Relaxed structures from a DFT study of the gas-phase protolysis Ir(EtCp)(cod) + HCOOH → Ir(HCOO)(cod) + EtCpH; EtCpH: 1-ethylcyclopentadiene, cod: 1,5-cyclooctadiene

They can include metastable forms and fragments. Learned potentials proposed many of the starting structures.

A free molecule (9 C, 13 H, 1 Ir and 2 O atoms, singlet), relaxed in ωB97X-D3(BJ):
25
pbc="F F F"
Ir -0.933 -0.099 -0.88
C 1.106 -0.541 -0.862
H 1.341 -1.085 -1.786
C 0.9 0.863 -0.984
H 1.004 1.29 -1.991
C 1.093 1.86 0.144
H 0.675 2.822 -0.194
H 2.167 2.036 0.332
C 0.368 1.416 1.427
H 0.056 2.299 2.003
H 1.045 0.851 2.087
C -0.857 0.569 1.096
H -1.823 1.035 1.332
C -0.833 -0.855 1.048
H -1.779 -1.371 1.26
C 0.408 -1.701 1.27
H 0.671 -1.736 2.343
H 0.158 -2.733 0.977
C 1.594 -1.207 0.422
H 2.22 -0.503 0.992
H 2.248 -2.054 0.168
O -1.533 -0.145 -2.948
C -2.736 -0.292 -2.577
H -3.54 -0.378 -3.334
O -3.022 -0.341 -1.344

The reactants' complex (16 C, 23 H, 1 Ir and 2 O atoms, singlet), relaxed in ωB97X-D3(BJ):
42
pbc="F F F"
Ir -0.185 0.111 0.534
C 0.313 -3.807 0.621
H 0.716 -4.704 0.126
H -0.238 -4.142 1.514
H -0.409 -3.33 -0.06
C 1.434 -2.839 0.988
H 2.038 -2.598 0.098
H 2.127 -3.323 1.699
C 0.96 -1.55 1.605
C 1.719 -0.328 1.649
H 2.706 -0.18 1.213
C 0.974 0.65 2.377
H 1.304 1.654 2.639
C -0.286 0.051 2.722
H -1.084 0.525 3.292
C -0.272 -1.318 2.28
H -1.072 -2.042 2.425
C -2.192 0.377 -0.033
H -2.861 0.064 0.777
C -1.554 1.656 0.132
H -1.809 2.215 1.041
C -1.184 2.54 -1.05
H -0.64 3.414 -0.66
H -2.097 2.936 -1.531
C -0.296 1.8 -2.065
H 0.436 2.5 -2.496
H -0.89 1.43 -2.916
C 0.452 0.627 -1.422
H 1.545 0.684 -1.494
C -0.096 -0.702 -1.397
H 0.637 -1.518 -1.449
C -1.456 -1.07 -1.968
H -1.664 -2.113 -1.679
H -1.435 -1.056 -3.074
C -2.565 -0.166 -1.414
H -2.77 0.672 -2.098
H -3.509 -0.728 -1.344
O 3.592 1.773 -0.097
C 3.04 2.837 0.02
H 3.563 3.813 -0.052
O 1.742 3.028 0.25
H 1.269 2.158 0.296
